Relaxed structures from a DFT study of gaseous Ge(SiH3)2; name: bis(silyl)germanium

They can include metastable forms and fragments. An ion may have rearranged or come apart. Learned potentials proposed many of the starting structures.

The neutral form of Ge(SiH3)2 (1 Ge, 6 H and 2 Si atoms, singlet), relaxed in ωB97X-D3(BJ):
9
pbc="F F F"
Ge 1.752 -0.433 0.267
Si 0.119 1.016 1.293
H 0.193 2.237 0.438
H 0.429 1.413 2.691
H -1.278 0.507 1.251
Si 0.001 -1.046 -1.274
H -0.958 0.046 -1.59
H 0.475 -1.634 -2.554
H -0.733 -2.105 -0.522

The cation of Ge(SiH3)2 (1 Ge, 6 H and 2 Si atoms, charge +1, doublet), relaxed in ωB97X-D3(BJ):
9
pbc="F F F"
Ge 1.034 -0.274 0.167
Si 0.083 1.338 1.695
H -0.006 2.521 0.812
H 1.014 1.491 2.824
H -1.229 0.756 2.046
Si -0.08 -1.335 -1.696
H -0.839 -0.242 -2.339
H 0.953 -1.952 -2.542
H -0.93 -2.303 -0.968

The anion of Ge(SiH3)2 (1 Ge, 6 H and 2 Si atoms, charge -1, doublet), relaxed in ωB97X-D3(BJ):
9
pbc="F F F"
Ge 1.283 1.268 0.399
Si 0.778 -0.168 -1.446
H -0.56 0.04 -2.104
H 1.74 -0.044 -2.599
H 0.787 -1.647 -1.162
Si -0.622 0.322 1.495
H -1.948 0.508 0.805
H -0.578 -1.162 1.744
H -0.879 0.884 2.869
